Relaxed structures from a DFT study of an interstitial O2 molecule in amorphous In-Ga-Zn oxide (In:Ga:Zn = 1:3:6)

They can include metastable forms and reference structures, such as a clean host or a free molecule. Learned potentials proposed many of the starting structures, and made any amorphous part.

A periodic cell (Ga21In7O86Zn42, net moment 2 μB), relaxed in r2SCAN:
156
Lattice="12.4726 0 0 0 12.4726 0 0 0 12.4726" pbc="T T T"
O 7.062 8.603 0.042
Zn 1.905 2.065 0.125
O 5.92 6.016 0.113
O 11.929 5.689 0.171
O 2.685 5.851 0.156
O 5.721 11.493 0.2
Ga 2.485 9.292 0.342
Zn 9.56 11.91 0.338
O 8.155 0.843 0.539
Ga 10.016 6.258 0.52
Zn 12.116 8.805 0.608
Ga 8.83 8.943 0.681
O 11.727 10.746 0.658
O 3.507 0.917 0.787
O 11.097 2.472 1.022
O 7.368 3.73 1.309
In 9.062 2.626 1.432
O 4.692 3.691 1.48
Zn 12.032 0.732 1.568
Zn 2.982 4.715 1.635
Zn 6.941 12.254 1.596
O 1.538 3.314 1.666
O 8.645 7.245 1.692
Zn 6.609 7.295 1.691
In 12.056 4.335 1.816
O 9.997 4.886 1.818
Zn 2.259 11.581 1.897
Ga 4.345 1.967 2.037
O 1.882 9.549 2.046
O 9.128 10.184 1.988
O 10.34 0.028 2.173
O 11.488 8.746 2.407
Ga 10.962 10.565 2.382
O 5.94 1.239 2.505
Ga 6.152 4.331 2.517
O 1.047 0.364 2.699
O 5.272 8.422 2.688
O 0.543 6.115 2.893
O 6.713 11.045 3.031
O 6.452 5.972 3.215
Zn 9.049 5.982 3.19
O 3.556 5.238 3.429
Ga 5.195 10.103 3.359
O 3.637 11.111 3.398
In 1.197 2.22 3.592
Ga 12.07 7.548 3.576
O 3.405 1.971 3.655
O 11.842 3.393 3.722
Zn 8.185 9.953 3.66
O 8.539 1.846 3.752
Zn 4.763 6.906 3.814
Zn 2.322 9.035 3.772
Ga 6.696 1.805 4.086
Zn 2.014 6.095 4.16
O 11.123 10.972 4.156
In 9.854 0.157 4.257
O 5.984 3.528 4.256
O 10.671 6.648 4.393
Zn 3.89 0.222 4.487
Zn 3.987 3.655 4.515
O 8.666 4.657 4.552
O 8.017 8.364 4.682
O 3.157 7.656 4.778
Zn 9.736 3.048 4.941
Zn 11.676 5.002 4.859
O 0.623 8.5 4.861
O 5.718 0.828 5.341
O 5.551 10.001 5.279
O 8.452 11.351 5.267
Zn 12.051 10.026 5.484
O 1.256 2.122 5.628
In 7.022 5.292 5.55
Zn 9.589 7.663 5.623
O 0.847 5.648 5.72
O 5.705 6.945 5.785
Zn 6.651 11.649 5.777
O 10.548 1.247 5.852
Ga 6.607 8.563 5.878
O 3.48 4.204 6.229
O 10.805 4.014 6.332
O 3.25 12.161 6.312
Zn 1.395 0.406 6.48
O 10.537 9.14 6.483
Zn 12.1 2.642 6.623
Zn 3.926 7.228 6.594
Zn 1.004 7.478 6.593
Zn 4.209 10.524 6.734
Zn 8.982 10.351 6.82
O 0.324 11.248 6.794
Ga 1.902 4.725 6.955
O 8.656 6.492 6.954
Zn 4.716 0.78 7.179
Zn 11.138 0.006 7.328
O 6.514 4.424 7.337
O 7.884 1.765 7.396
O 7.543 9.115 7.389
Zn 4.766 3.752 7.535
Zn 9.776 5.061 7.504
O 4.38 8.851 7.549
O 2.507 6.419 7.611
O 5.747 11.646 7.64
O 0.031 1.243 7.878
O 0.363 8.584 8.014
O 8.728 2.099 8.188
O 1.008 3.848 8.26
Ga 11.109 9.334 8.283
O 10.094 11.12 8.295
O 4.291 2.094 8.375
Ga 8.226 7.681 8.371
Zn 1.17 10.618 8.403
Zn 6.326 5.171 9.142
O 9.811 8.265 9.107
O 10.256 4.766 9.282
Ga 4.218 8.817 9.364
In 1.123 1.92 9.478
O 4.415 4.49 9.548
Zn 2.912 5.802 9.479
O 7.037 6.927 9.498
Ga 6.003 11.602 9.464
Zn 12.195 4.7 9.594
O 2.535 9.678 9.551
O 1.271 12.182 9.699
Zn 1.002 8.294 9.902
O 7.497 0.034 9.995
Zn 9.246 11.671 10.037
Ga 4.317 2.697 10.117
O 1.013 6.188 10.135
O 4.035 7.211 10.133
O 11.952 9.815 10.092
O 5.603 9.877 10.138
O 4.465 12.382 10.265
O 7.225 3.959 10.399
Zn 2.861 11.395 10.51
O 12.207 3.023 10.579
Ga 9.037 4.336 10.584
O 2.659 2.374 10.821
Zn 10.23 9.062 10.797
O 10.588 0.202 11.122
Zn 7.643 1.615 11.178
In 0.024 11.558 11.344
Zn 7.258 6.867 11.402
O 5.573 2.12 11.453
O 9.345 2.73 11.469
Ga 11.136 1.978 11.614
O 8.908 5.843 11.614
O 9.056 10.358 11.653
Ga 4.801 0.473 11.99
Ga 1.046 6.297 12.002
Zn 4.27 6.821 12.011
O 1.145 8.211 12.013
Ga 5.71 9.767 12.021
O 0.355 0.979 12.242
Zn 6.303 4.085 12.168
O 2.122 11.034 12.287
O 10.378 8.057 12.422
O 4.184 8.802 12.429

A periodic cell (Ga21In7O86Zn42, net moment 2 μB), relaxed in HSE06:
156
Lattice="12.4726 0 0 0 12.4726 0 0 0 12.4726" pbc="T T T"
O 7.08 8.617 0.032
Zn 1.915 2.045 0.102
O 5.928 6.03 0.082
O 11.949 5.695 0.181
O 2.691 5.875 0.172
O 5.746 11.504 0.184
Ga 2.498 9.295 0.334
Zn 9.571 11.921 0.353
O 8.172 0.87 0.533
Ga 10.042 6.27 0.509
Zn 12.135 8.839 0.65
Ga 8.842 8.949 0.682
O 11.725 10.778 0.687
O 3.534 0.93 0.772
O 11.109 2.478 1.006
In 9.086 2.715 1.274
O 7.365 3.74 1.306
O 4.7 3.695 1.487
Zn 12.009 0.721 1.576
O 1.553 3.311 1.632
Zn 2.988 4.715 1.631
Zn 6.941 12.281 1.597
O 8.65 7.243 1.668
Zn 6.607 7.294 1.675
In 12.079 4.339 1.803
O 10.011 4.884 1.794
Zn 2.223 11.553 1.902
Ga 4.355 1.971 2.028
O 1.88 9.532 2.034
O 9.125 10.181 1.994
O 10.322 0.032 2.212
O 11.487 8.766 2.439
Ga 10.945 10.577 2.408
O 5.95 1.26 2.507
Ga 6.154 4.322 2.524
O 1.046 0.365 2.684
O 5.277 8.435 2.677
O 0.536 6.132 2.898
O 6.701 11.059 3.032
O 6.41 5.974 3.188
Zn 9.065 6.001 3.167
O 3.526 5.235 3.435
Ga 5.198 10.104 3.361
O 3.619 11.076 3.419
In 1.227 2.218 3.545
O 3.413 1.962 3.637
Ga 12.067 7.554 3.59
O 11.922 3.405 3.684
Zn 8.174 9.967 3.666
Zn 4.741 6.914 3.785
Zn 2.314 9.062 3.781
O 8.495 1.81 3.916
Ga 6.659 1.799 4.112
Zn 1.996 6.101 4.174
O 11.122 10.985 4.176
In 9.84 0.152 4.291
O 5.973 3.53 4.258
O 10.673 6.64 4.39
Zn 3.861 0.208 4.487
Zn 3.979 3.66 4.504
O 8.606 4.715 4.53
O 8.025 8.36 4.672
Zn 11.676 4.977 4.833
O 3.15 7.66 4.76
O 0.621 8.5 4.876
Zn 9.565 3.077 4.981
O 5.682 0.809 5.339
O 5.56 9.993 5.277
O 8.445 11.332 5.28
In 6.988 5.318 5.549
Zn 12.042 10.026 5.502
O 1.23 2.067 5.569
Zn 9.587 7.652 5.623
O 0.824 5.627 5.737
O 5.702 6.963 5.772
Zn 6.646 11.65 5.772
O 10.533 1.17 5.912
Ga 6.624 8.563 5.865
O 3.446 4.125 6.232
O 10.755 3.964 6.271
O 3.245 12.151 6.319
Zn 12.004 2.5 6.438
Zn 1.397 0.389 6.486
O 10.533 9.127 6.493
Zn 3.921 7.265 6.577
Zn 0.994 7.466 6.607
Zn 4.232 10.525 6.737
Zn 8.986 10.34 6.833
O 0.323 11.232 6.826
Ga 1.896 4.713 6.952
O 8.681 6.484 6.967
Zn 4.707 0.763 7.177
O 6.498 4.447 7.319
O 7.867 1.766 7.406
O 7.549 9.092 7.382
Zn 11.173 12.447 7.393
Zn 4.754 3.76 7.538
Zn 9.803 5.042 7.492
O 2.515 6.415 7.576
O 4.352 8.861 7.565
O 5.754 11.637 7.644
O 0.056 1.277 7.856
O 0.343 8.566 8.032
O 8.692 2.115 8.189
Ga 11.1 9.313 8.289
O 10.095 11.092 8.319
O 4.382 2.084 8.385
O 1.144 3.908 8.374
Ga 8.236 7.669 8.371
Zn 1.138 10.613 8.452
Zn 6.332 5.162 9.14
O 9.806 8.265 9.126
O 10.282 4.764 9.269
In 1.131 1.952 9.45
Ga 4.202 8.822 9.376
O 4.422 4.485 9.547
Zn 2.892 5.786 9.451
O 7.056 6.913 9.497
Ga 5.999 11.596 9.465
Zn 12.223 4.706 9.614
O 2.528 9.688 9.572
O 1.247 12.202 9.714
Zn 1.003 8.295 9.916
O 7.496 0.021 9.992
Ga 4.325 2.696 10.109
O 3.998 7.212 10.122
O 11.966 9.829 10.101
O 5.599 9.875 10.138
Zn 9.244 11.655 10.055
O 1.01 6.216 10.159
O 4.469 12.368 10.271
O 7.253 3.962 10.398
Zn 2.842 11.417 10.513
O 12.218 3.013 10.574
Ga 9.057 4.351 10.565
O 2.672 2.342 10.796
Zn 10.257 9.058 10.81
O 10.591 0.206 11.128
Zn 7.637 1.609 11.161
O 5.582 2.124 11.444
Zn 7.287 6.876 11.398
In 0.021 11.563 11.357
O 9.368 2.747 11.461
Ga 11.168 1.965 11.607
O 8.943 5.848 11.603
O 9.082 10.359 11.666
Ga 4.816 0.478 11.98
Ga 1.06 6.322 12.016
Zn 4.27 6.828 11.991
O 1.144 8.225 12.035
Ga 5.722 9.774 12.017
Zn 6.303 4.103 12.158
O 0.35 0.97 12.256
O 2.119 11.034 12.295
O 10.403 8.069 12.442
O 4.194 8.815 12.419

A periodic cell (Ga21In7O86Zn42, charge -1, net moment 1 μB), relaxed in r2SCAN:
156
Lattice="12.4726 0 0 0 12.4726 0 0 0 12.4726" pbc="T T T"
O 7.075 8.625 0.046
Zn 1.938 2.049 0.111
O 11.956 5.674 0.118
O 2.716 5.853 0.134
O 5.941 6.036 0.108
O 5.733 11.514 0.172
Ga 2.502 9.283 0.32
Zn 9.553 11.903 0.329
O 8.153 0.835 0.522
Ga 10.05 6.273 0.529
Zn 12.169 8.806 0.67
Ga 8.846 8.951 0.693
O 11.769 10.747 0.669
O 3.561 0.939 0.794
O 11.059 2.507 0.989
O 7.451 3.764 1.309
O 4.755 3.684 1.481
Zn 12.037 0.786 1.551
In 9.05 2.52 1.561
O 1.581 3.319 1.605
Zn 3.035 4.701 1.602
Zn 6.922 12.284 1.6
Zn 6.602 7.306 1.695
O 8.635 7.27 1.696
In 12.1 4.354 1.781
O 10.073 4.971 1.863
Zn 2.192 11.533 1.88
O 1.837 9.498 2.01
O 9.146 10.22 1.978
O 10.351 0.063 2.142
Ga 4.423 1.957 2.057
O 11.457 8.763 2.442
Ga 10.976 10.592 2.377
Ga 6.218 4.303 2.532
O 6.027 1.286 2.573
O 1.055 0.371 2.671
O 5.237 8.406 2.687
O 0.574 6.184 2.826
O 6.68 10.975 2.92
O 6.445 5.968 3.205
Zn 9.06 6.004 3.2
O 3.537 5.218 3.418
Ga 5.187 10.082 3.387
O 3.559 11.005 3.425
O 8.583 1.864 3.648
O 3.423 1.952 3.636
In 1.264 2.233 3.554
Ga 12.084 7.557 3.584
Zn 8.166 9.984 3.642
O 12.004 3.434 3.672
Zn 4.743 6.881 3.796
Zn 2.349 9.077 3.768
Zn 1.993 6.087 4.136
O 11.175 11.037 4.138
In 9.871 0.194 4.231
Ga 6.717 1.806 4.254
O 5.985 3.543 4.274
O 10.695 6.649 4.411
Zn 3.816 0.155 4.47
Zn 3.998 3.646 4.503
O 8.646 4.695 4.574
O 8.03 8.384 4.667
Zn 11.623 4.951 4.831
O 3.14 7.644 4.758
O 0.633 8.528 4.86
Zn 9.45 3.002 5.221
O 8.443 11.366 5.201
O 5.547 0.733 5.284
O 5.582 10.047 5.283
Zn 12.051 10.046 5.471
O 1.261 2.078 5.6
In 6.992 5.322 5.552
Zn 9.59 7.67 5.614
O 0.816 5.633 5.699
O 5.703 6.992 5.754
O 10.562 1.232 5.858
Ga 6.618 8.602 5.861
Zn 6.729 11.788 5.962
O 7.728 2.147 6.073
O 3.456 4.16 6.215
O 10.78 3.995 6.331
O 3.179 12.112 6.321
Zn 1.359 0.387 6.495
Zn 12.055 2.568 6.477
O 10.537 9.159 6.462
Zn 3.927 7.239 6.569
Zn 1.004 7.476 6.57
Zn 4.213 10.513 6.711
Zn 8.998 10.379 6.766
O 0.271 11.246 6.83
Ga 1.886 4.72 6.928
O 7.778 1.167 6.963
O 8.667 6.525 6.966
Zn 4.645 0.776 7.137
Zn 11.11 0.028 7.37
O 6.443 4.561 7.362
O 7.561 9.15 7.373
Zn 4.757 3.766 7.533
Zn 9.793 5.096 7.502
O 4.38 8.845 7.544
O 2.504 6.422 7.569
O 5.671 11.632 7.667
O 0.013 1.286 7.869
O 0.355 8.576 8.002
O 1.113 3.901 8.34
Ga 11.112 9.352 8.265
O 10.077 11.116 8.29
O 4.325 2.095 8.362
Ga 8.233 7.72 8.372
Zn 1.166 10.622 8.413
O 9.827 8.283 9.107
Zn 6.269 5.266 9.171
O 10.27 4.802 9.276
Zn 2.884 5.786 9.441
Ga 4.219 8.82 9.357
In 1.129 1.95 9.459
O 4.395 4.496 9.55
O 7.038 7.007 9.518
Ga 5.987 11.613 9.47
Zn 12.204 4.713 9.6
O 2.536 9.686 9.553
O 1.267 12.2 9.694
Zn 1 8.298 9.888
O 7.494 0.015 9.997
Zn 9.24 11.655 10.032
Ga 4.336 2.701 10.102
O 1.015 6.216 10.122
O 4.025 7.201 10.1
O 11.969 9.835 10.077
O 5.593 9.885 10.139
O 4.456 12.402 10.26
O 7.21 4.064 10.398
Zn 2.858 11.412 10.503
O 12.208 3.03 10.574
Ga 9.035 4.357 10.567
O 2.685 2.345 10.806
Zn 10.276 9.045 10.809
O 10.588 0.197 11.12
Zn 7.665 1.604 11.158
In 0.023 11.573 11.343
O 5.611 2.132 11.428
O 9.332 2.708 11.352
Zn 7.298 6.882 11.416
Ga 11.107 1.995 11.589
O 8.95 5.862 11.615
O 9.085 10.345 11.645
Ga 4.818 0.497 11.974
Ga 1.075 6.305 11.989
Zn 4.296 6.818 11.973
O 1.152 8.215 12
Ga 5.723 9.781 12.021
O 0.358 0.994 12.234
Zn 6.35 4.099 12.184
O 2.139 11.037 12.288
O 4.199 8.8 12.41
O 10.416 8.071 12.451

A periodic cell (Ga21In7O86Zn42, charge -1, net moment 1 μB), relaxed in HSE06:
156
Lattice="12.4726 0 0 0 12.4726 0 0 0 12.4726" pbc="T T T"
O 7.082 8.642 0.025
Zn 1.938 2.044 0.09
O 11.987 5.659 0.102
O 2.73 5.864 0.145
O 5.958 6.044 0.104
O 5.716 11.509 0.159
Ga 2.504 9.287 0.314
Zn 9.561 11.879 0.33
O 8.138 0.792 0.504
Ga 10.086 6.289 0.522
Zn 12.184 8.833 0.7
Ga 8.847 8.954 0.689
O 11.759 10.777 0.693
O 3.58 0.968 0.771
O 10.998 2.525 0.981
O 7.492 3.736 1.331
O 4.78 3.689 1.489
Zn 12.006 0.803 1.556
In 9.015 2.4 1.589
O 1.58 3.321 1.588
Zn 3.046 4.693 1.599
Zn 6.884 12.261 1.593
Zn 6.603 7.307 1.689
O 8.619 7.298 1.686
In 12.102 4.359 1.77
O 10.14 5.072 1.894
Zn 2.146 11.513 1.89
Ga 4.435 1.964 2.047
O 1.836 9.492 2.003
O 9.145 10.231 1.971
O 10.318 0.097 2.171
Ga 10.963 10.599 2.393
Ga 6.247 4.291 2.537
O 11.46 8.783 2.465
O 6.034 1.288 2.568
O 1.039 0.383 2.657
O 5.232 8.401 2.68
O 0.572 6.201 2.833
O 6.665 10.964 2.932
O 6.438 5.959 3.196
Zn 9.069 6.037 3.201
O 3.525 5.21 3.421
Ga 5.177 10.065 3.389
O 3.551 10.985 3.441
In 1.276 2.233 3.527
O 3.428 1.948 3.617
O 12.035 3.442 3.649
Ga 12.081 7.563 3.594
Zn 8.163 9.987 3.638
O 8.57 1.846 3.671
Zn 4.737 6.871 3.779
Zn 2.338 9.087 3.773
Zn 1.989 6.093 4.136
O 11.178 11.056 4.142
In 9.864 0.189 4.262
Ga 6.705 1.802 4.257
O 5.985 3.537 4.269
O 10.706 6.661 4.434
Zn 3.808 0.154 4.467
Zn 4 3.648 4.498
O 8.626 4.719 4.569
O 3.141 7.644 4.744
O 8.046 8.385 4.662
Zn 11.636 4.953 4.814
O 0.635 8.535 4.867
Zn 9.418 3.022 5.223
O 8.44 11.364 5.214
O 5.552 0.718 5.271
O 5.585 10.024 5.281
Zn 12.048 10.052 5.479
O 1.231 2.034 5.553
In 6.987 5.325 5.551
Zn 9.594 7.67 5.631
O 0.818 5.628 5.706
O 5.712 6.994 5.741
Ga 6.637 8.589 5.847
O 10.536 1.215 5.881
Zn 6.702 11.752 5.928
O 7.707 2.165 6.078
O 3.423 4.081 6.222
O 10.779 3.985 6.302
O 3.187 12.119 6.321
Zn 12.035 2.53 6.429
Zn 1.363 0.374 6.491
O 10.536 9.166 6.466
Zn 3.929 7.262 6.551
Zn 1 7.47 6.578
Zn 4.222 10.515 6.71
Zn 8.995 10.374 6.781
O 0.271 11.239 6.85
Ga 1.886 4.716 6.929
O 7.743 1.236 6.99
O 8.69 6.521 6.982
Zn 4.661 0.766 7.134
Zn 11.125 0.027 7.394
O 6.423 4.595 7.35
O 7.565 9.129 7.363
Zn 4.75 3.774 7.535
Zn 9.819 5.083 7.498
O 2.521 6.41 7.55
O 4.335 8.853 7.553
O 5.681 11.619 7.659
O 0.034 1.292 7.858
O 0.336 8.56 8.013
Ga 11.106 9.347 8.264
O 10.081 11.112 8.296
O 4.425 2.087 8.37
O 1.123 3.913 8.354
Ga 8.241 7.712 8.376
Zn 1.119 10.628 8.464
O 9.826 8.293 9.113
Zn 6.274 5.268 9.17
O 10.279 4.817 9.278
Zn 2.889 5.793 9.43
Ga 4.199 8.825 9.361
In 1.113 1.968 9.455
O 4.393 4.492 9.542
O 7.058 7.004 9.525
Ga 5.978 11.605 9.461
Zn 12.212 4.718 9.62
O 2.523 9.691 9.569
O 1.244 12.219 9.72
Zn 0.998 8.296 9.895
Zn 9.239 11.643 10.038
O 7.489 12.461 9.988
Ga 4.344 2.702 10.094
O 1.028 6.226 10.132
O 4.02 7.208 10.101
O 5.578 9.884 10.13
O 11.982 9.855 10.077
O 4.451 12.386 10.258
O 7.221 4.093 10.41
Zn 2.838 11.423 10.51
O 12.197 3.02 10.574
Ga 9.046 4.357 10.563
O 2.685 2.335 10.776
Zn 10.304 9.034 10.814
O 10.586 0.191 11.131
Zn 7.664 1.588 11.128
O 9.324 2.681 11.281
O 5.619 2.126 11.411
Zn 7.329 6.88 11.421
In 0.014 11.592 11.361
Ga 11.085 1.997 11.586
O 8.981 5.852 11.627
O 9.104 10.328 11.641
Ga 4.823 0.502 11.956
Ga 1.097 6.313 11.994
Zn 4.307 6.822 11.971
O 1.15 8.219 12.016
Ga 5.721 9.778 12.006
Zn 6.394 4.112 12.201
O 0.335 1.009 12.25
O 2.124 11.038 12.296
O 4.197 8.809 12.406
O 10.438 8.081 12.467

A periodic cell (Ga21In7O86Zn42, charge -2), relaxed in r2SCAN:
156
Lattice="12.4726 0 0 0 12.4726 0 0 0 12.4726" pbc="T T T"
O 5.905 6.057 0.029
O 2.684 5.807 0.148
O 7.052 8.642 0.093
Zn 1.957 1.972 0.159
O 11.93 5.653 0.153
O 5.737 11.482 0.257
Ga 2.511 9.292 0.387
Zn 9.559 11.847 0.382
Ga 10.031 6.221 0.522
O 8.182 0.802 0.587
Zn 12.111 8.773 0.606
O 11.771 10.716 0.648
Ga 8.852 8.936 0.68
O 3.598 0.922 0.876
O 11.016 2.485 0.939
O 7.4 3.78 1.309
Zn 12.04 0.79 1.497
In 9.024 2.584 1.547
O 4.739 3.67 1.483
O 1.551 3.291 1.595
Zn 3.018 4.661 1.633
O 8.625 7.264 1.637
Zn 6.487 7.371 1.617
Zn 6.921 12.347 1.708
In 12.068 4.322 1.795
O 10.028 4.927 1.874
O 9.209 10.214 1.935
Zn 2.349 11.611 1.94
Ga 4.479 1.959 2.133
O 1.98 9.568 2.111
O 10.42 0.021 2.19
O 11.53 8.737 2.421
Ga 11.042 10.572 2.39
Ga 6.183 4.351 2.548
O 1.055 0.382 2.613
O 5.092 8.508 2.649
O 6.092 1.363 2.723
O 0.572 6.135 2.842
O 6.269 6.068 3.003
O 6.768 10.981 2.975
Zn 9.003 6.127 3.163
Ga 5.196 10.166 3.358
O 3.744 11.295 3.353
In 1.264 2.21 3.549
O 3.498 5.155 3.462
O 8.662 1.89 3.623
Ga 12.066 7.507 3.59
Zn 8.297 10.026 3.64
O 3.426 1.99 3.674
O 11.961 3.385 3.663
Zn 2.323 8.815 3.748
Zn 4.694 6.942 3.801
Zn 1.964 5.99 4.186
O 11.121 10.926 4.174
In 9.928 0.199 4.272
O 5.942 3.663 4.32
Ga 6.817 1.994 4.425
O 8.45 4.872 4.439
O 10.7 6.588 4.412
Zn 3.942 0.281 4.567
Zn 3.977 3.667 4.617
O 8.187 8.415 4.625
Zn 9.401 3.245 4.917
Zn 11.66 4.915 4.879
O 3.091 7.534 4.884
O 0.62 8.442 4.876
O 5.606 10.068 5.268
O 8.474 11.388 5.259
O 5.68 0.845 5.413
O 5.792 7.113 5.511
Zn 12.09 9.993 5.49
O 1.168 2.011 5.575
O 0.853 5.491 5.744
Zn 9.622 7.551 5.687
In 6.947 5.336 5.759
Ga 6.737 8.644 5.758
Zn 6.697 11.72 5.837
O 10.656 0.944 5.986
O 7.94 2.447 6.045
O 10.693 3.889 6.23
Zn 11.91 2.406 6.406
O 3.396 3.692 6.396
O 3.289 12.151 6.402
Zn 1.43 0.379 6.516
Zn 1.268 7.443 6.549
O 10.585 9.08 6.481
Zn 4.292 6.945 6.822
Zn 9.078 10.351 6.769
Zn 4.274 10.467 6.755
O 0.418 11.178 6.814
O 7.584 3.58 6.936
Ga 1.912 4.573 6.968
O 8.604 6.415 6.979
Zn 4.731 0.795 7.232
O 7.628 9.108 7.325
Zn 9.367 4.599 7.458
O 5.605 5.475 7.451
Zn 11.268 12.336 7.469
O 2.59 6.28 7.55
O 4.362 8.775 7.563
Zn 4.83 3.788 7.703
O 5.759 11.599 7.662
O 0.078 1.264 7.895
O 0.462 8.538 7.989
Ga 11.179 9.223 8.27
O 10.151 11.001 8.345
Ga 8.25 7.656 8.353
Zn 1.271 10.506 8.395
O 4.896 2.09 8.515
O 1.165 3.925 8.497
O 9.876 8.164 9.083
O 10.127 4.693 9.189
Zn 5.849 5.621 9.429
Ga 4.259 8.749 9.381
In 1.083 1.923 9.544
Zn 12.064 4.681 9.532
Zn 2.736 5.669 9.464
Ga 6.01 11.573 9.472
O 7.047 7.173 9.59
O 2.583 9.599 9.628
O 1.267 12.098 9.686
O 4.213 4.408 9.757
Zn 0.996 8.268 9.931
O 4.146 7.042 9.998
Zn 9.264 11.582 10.039
O 7.523 12.419 10.015
O 11.983 9.727 10.118
Ga 4.384 2.623 10.194
O 0.932 6.228 10.158
O 5.605 9.857 10.156
O 7.037 4.253 10.345
O 4.484 12.346 10.301
Ga 8.881 4.339 10.497
Zn 2.867 11.366 10.529
O 12.112 3.027 10.563
O 2.723 2.134 10.822
Zn 10.237 8.975 10.769
O 10.562 0.169 11.136
Zn 7.642 1.476 11.229
O 9.207 2.693 11.315
In 0.027 11.536 11.337
Zn 7.345 6.877 11.446
O 5.657 2.062 11.524
Ga 11.007 1.985 11.556
O 8.959 5.812 11.596
O 9.092 10.296 11.639
Zn 4.228 6.773 11.941
Ga 4.814 0.44 12.029
Ga 1.043 6.283 12.024
Ga 5.7 9.773 12.036
O 1.18 8.191 12.082
O 0.357 0.986 12.172
Zn 6.313 4.112 12.183
O 4.161 8.764 12.315
O 2.168 11.037 12.329
O 10.403 8.021 12.422

A periodic cell (Ga21In7O86Zn42, charge -2), relaxed in HSE06:
156
Lattice="12.4726 0 0 0 12.4726 0 0 0 12.4726" pbc="T T T"
O 5.92 6.064 0.026
Zn 1.95 1.966 0.148
O 11.958 5.636 0.134
O 7.055 8.656 0.072
O 2.7 5.816 0.152
O 5.716 11.477 0.239
Ga 2.51 9.298 0.383
Zn 9.565 11.825 0.375
Ga 10.057 6.237 0.522
O 8.157 0.757 0.562
Zn 12.117 8.793 0.632
Ga 8.849 8.94 0.674
O 11.758 10.738 0.664
O 3.613 0.945 0.858
O 10.96 2.504 0.94
O 7.446 3.754 1.334
Zn 12.011 0.805 1.51
O 4.773 3.672 1.487
In 8.985 2.454 1.566
O 1.553 3.297 1.583
Zn 3.037 4.653 1.625
O 8.602 7.292 1.631
Zn 6.495 7.373 1.615
Zn 6.88 12.321 1.696
In 12.072 4.337 1.792
O 10.095 5.035 1.914
O 9.21 10.22 1.931
Zn 2.326 11.597 1.959
Ga 4.492 1.964 2.123
O 1.986 9.566 2.107
O 10.387 0.047 2.211
O 11.533 8.756 2.444
Ga 11.03 10.582 2.4
O 1.05 0.399 2.595
Ga 6.218 4.34 2.561
O 5.092 8.499 2.649
O 6.098 1.357 2.716
O 0.576 6.159 2.847
O 6.264 6.057 2.989
O 6.758 10.962 2.974
Zn 9.009 6.155 3.169
Ga 5.191 10.15 3.359
O 3.746 11.282 3.358
In 1.28 2.215 3.524
O 3.486 5.147 3.457
O 8.651 1.871 3.645
O 12.002 3.402 3.647
Ga 12.063 7.514 3.599
Zn 8.29 10.019 3.633
O 3.436 1.987 3.658
Zn 4.702 6.927 3.797
Zn 2.313 8.82 3.754
Zn 1.967 5.999 4.186
O 11.148 10.956 4.17
In 9.925 0.191 4.297
O 5.946 3.65 4.321
Ga 6.814 1.989 4.429
O 8.43 4.894 4.443
O 10.709 6.604 4.434
Zn 3.944 0.279 4.561
Zn 3.981 3.667 4.605
O 8.194 8.41 4.624
Zn 9.373 3.266 4.915
Zn 11.669 4.922 4.867
O 3.101 7.533 4.871
O 0.625 8.454 4.878
O 5.616 10.049 5.265
O 8.479 11.375 5.255
O 5.693 0.831 5.403
O 1.155 1.965 5.529
O 5.806 7.096 5.515
Zn 12.087 9.999 5.495
O 0.847 5.516 5.75
Zn 9.622 7.551 5.701
Ga 6.746 8.625 5.749
In 6.958 5.332 5.792
Zn 6.697 11.701 5.82
O 10.633 0.933 6.005
O 7.933 2.463 6.052
O 10.703 3.879 6.204
Zn 11.913 2.38 6.371
O 3.357 3.715 6.372
O 3.301 12.148 6.393
Zn 1.44 0.362 6.507
O 10.583 9.086 6.483
Zn 1.249 7.451 6.559
Zn 4.291 10.464 6.748
Zn 4.293 6.952 6.818
Zn 9.074 10.345 6.778
O 0.414 11.172 6.829
O 7.618 3.575 6.933
Ga 1.894 4.601 6.974
O 8.614 6.408 6.993
Zn 4.754 0.783 7.225
O 7.632 9.088 7.317
O 5.598 5.46 7.448
Zn 9.404 4.591 7.459
Zn 11.281 12.342 7.481
O 2.586 6.29 7.553
O 4.339 8.778 7.567
Zn 4.754 3.803 7.705
O 5.769 11.592 7.659
O 0.108 1.265 7.881
O 0.441 8.538 8.001
Ga 11.168 9.228 8.268
O 10.154 11.001 8.346
Ga 8.256 7.649 8.358
Zn 1.223 10.513 8.438
O 4.849 2.093 8.498
O 1.152 3.935 8.491
O 9.875 8.173 9.085
O 10.133 4.705 9.199
Zn 5.87 5.602 9.421
Ga 4.242 8.75 9.381
In 1.076 1.94 9.529
Zn 2.748 5.689 9.466
Ga 6 11.562 9.468
Zn 12.069 4.685 9.555
O 7.066 7.154 9.593
O 2.573 9.6 9.635
O 4.212 4.404 9.746
O 1.242 12.11 9.712
Zn 0.988 8.27 9.941
O 4.15 7.05 10.003
Zn 9.263 11.578 10.04
O 7.516 12.4 9.999
O 11.991 9.744 10.122
O 5.59 9.854 10.148
Ga 4.374 2.62 10.185
O 0.948 6.239 10.17
O 4.475 12.332 10.296
O 7.051 4.257 10.368
Ga 8.893 4.337 10.506
Zn 2.848 11.369 10.531
O 12.101 3.007 10.553
O 2.708 2.137 10.803
Zn 10.263 8.965 10.776
O 10.56 0.165 11.144
Zn 7.634 1.472 11.194
O 9.203 2.668 11.268
In 0.019 11.555 11.356
O 5.65 2.054 11.499
Zn 7.366 6.873 11.45
Ga 10.994 1.985 11.559
O 8.981 5.802 11.612
O 9.104 10.279 11.63
Zn 4.243 6.782 11.944
Ga 4.809 0.442 12.013
Ga 1.063 6.29 12.032
Ga 5.695 9.769 12.024
O 1.176 8.194 12.101
O 0.328 0.998 12.194
Zn 6.344 4.123 12.21
O 4.158 8.773 12.319
O 2.158 11.039 12.334
O 10.416 8.027 12.438
